Relaxed structures: AuInCr4S8

One point defect at a time was put into AuInCr4S8: Cr vacancy; Au-on-Cr antisite. The perfect cell has 28 atoms. Its lattice was held, and the atoms relaxed.

AuInCr4S8 (F-43m), spin-polarized, relaxed in r2SCAN:
{"group": "F-43m", "cell": {"a": 10.216}, "sites": [["Au", "4a", 0, 0, 0], ["Cr", "16e", 0.1288, 0.1288, 0.3712], ["In", "4d", 0.25, 0.25, 0.75], ["S", "16e", 0.1109, 0.1109, 0.6109], ["S", "16e", 0.1386, 0.1386, 0.1386]]}

A neutral Cr vacancy in AuInCr4S8 (F-43m), 28-atom cell, spin-polarized, relaxed in r2SCAN:
27
Lattice="-5.1081 0 5.1081 -5.1081 0 -5.1081 0 -10.2161 0" pbc="T T T"
Au -5.069 -10.123 -5.069
S -3.99 -3.964 -3.99
Cr -6.392 -3.834 -3.821
S -3.626 -8.971 -3.626
In -2.622 -2.531 -2.622
S -1.423 -8.831 -1.423
S -6.517 -3.674 -1.409
Cr -3.809 -8.88 -1.324
Cr -1.308 -6.422 -1.308
Cr -8.929 -3.834 -1.283
Cr -6.434 -1.279 -1.326
S -6.28 -9.024 -1.172
S -3.632 -6.59 -1.24
S -1.162 -3.973 -1.162
S -3.989 -1.115 -1.125
Au -5.137 -5.154 -0.029
S -3.99 -9.112 1.118
S -1.109 -6.233 1.107
S -6.233 -1.115 1.119
Cr -6.432 -8.88 1.3
Cr -3.803 -1.316 1.305
S -3.693 -3.692 1.415
S -1.428 -1.41 1.405
S -6.348 -6.59 1.476
In -2.634 -7.521 2.474
S -3.703 -1.41 3.68
S -4.001 -6.233 3.999

A neutral Cr vacancy in AuInCr4S8 (F-43m), 28-atom cell, spin-polarized, relaxed in PBEsol:
27
Lattice="-5.0403 0 5.0403 -5.0403 0 -5.0403 0 -10.0806 0" pbc="T T T"
Au -5.021 -10.034 -5.021
S -6.105 -6.136 -3.966
S -3.949 -3.93 -3.949
Cr -6.303 -3.789 -3.771
S -3.572 -8.871 -3.572
In -2.587 -2.483 -2.587
S -1.405 -8.704 -1.405
S -6.435 -3.626 -1.394
Cr -3.758 -8.743 -1.325
Cr -1.304 -6.336 -1.304
Cr -8.812 -3.789 -1.263
Cr -6.343 -1.261 -1.303
S -3.573 -6.51 -1.217
S -6.188 -8.909 -1.148
S -9.006 -6.136 -1.065
S -1.136 -3.932 -1.136
S -3.948 -1.077 -1.088
Au -5.059 -5.065 -0.018
S -3.959 -9.007 1.081
S -6.128 -1.077 1.092
Cr -6.366 -8.743 1.282
Cr -3.748 -1.301 1.292
S -3.633 -3.64 1.408
S -1.41 -1.402 1.394
S -6.257 -6.51 1.468
In -2.611 -7.417 2.429
S -3.647 -1.402 3.631

A neutral Au-on-Cr antisite in AuInCr4S8 (F-43m), 28-atom cell, spin-polarized, relaxed in r2SCAN:
28
Lattice="-5.1081 0 5.1081 -5.1081 0 -5.1081 0 -10.2161 0" pbc="T T T"
Au -5.082 -10.206 -5.082
S -4.028 -3.847 -4.028
Au -3.79 -6.427 -3.79
S -3.63 -8.948 -3.63
In -2.574 -2.531 -2.574
S -1.393 -8.818 -1.393
S -6.541 -3.681 -1.433
Cr -3.77 -8.935 -1.279
S -3.66 -6.575 -1.3
Cr -1.307 -6.433 -1.307
Cr -6.427 -1.305 -1.319
S -1.16 -3.97 -1.16
S -6.233 -9.073 -1.125
S -3.984 -1.144 -1.118
Au -5.15 -5.109 -0.041
S -3.959 -9.11 1.149
S -1.216 -6.197 1.108
S -6.226 -1.144 1.124
Cr -6.388 -8.935 1.338
Cr -1.343 -3.766 1.291
Cr -3.796 -1.313 1.312
S -6.408 -6.575 1.448
S -3.714 -3.677 1.394
S -1.43 -1.398 1.417
In -2.555 -7.655 2.553
S -3.692 -1.398 3.678
Cr -3.817 -3.766 3.765
S -4 -6.197 3.892

A neutral Au-on-Cr antisite in AuInCr4S8 (F-43m), 28-atom cell, spin-polarized, relaxed in PBEsol:
28
Lattice="-5.0403 0 5.0403 -5.0403 0 -5.0403 0 -10.0806 0" pbc="T T T"
Au -5.008 -10.072 -5.008
S -4.007 -3.788 -4.007
Au -3.739 -6.342 -3.739
S -3.56 -8.854 -3.56
In -7.556 -7.553 -2.516
In -2.547 -2.493 -2.547
S -1.371 -8.704 -1.371
S -6.462 -3.628 -1.422
Cr -3.715 -8.824 -1.257
S -3.601 -6.5 -1.276
Cr -1.289 -6.348 -1.289
Cr -6.339 -1.284 -1.299
S -6.128 -8.968 -1.088
S -1.138 -3.934 -1.138
S -3.949 -1.116 -1.084
Au -5.084 -5.042 -0.044
S -3.918 -9.004 1.122
S -1.188 -6.091 1.072
S -6.125 -1.116 1.092
Cr -6.297 -8.824 1.325
Cr -1.33 -3.711 1.263
Cr -3.748 -1.293 1.292
S -6.317 -6.5 1.439
S -3.669 -3.626 1.372
S -1.416 -1.377 1.401
S -3.639 -1.377 3.624
Cr -3.778 -3.711 3.711
S -3.968 -6.091 3.852
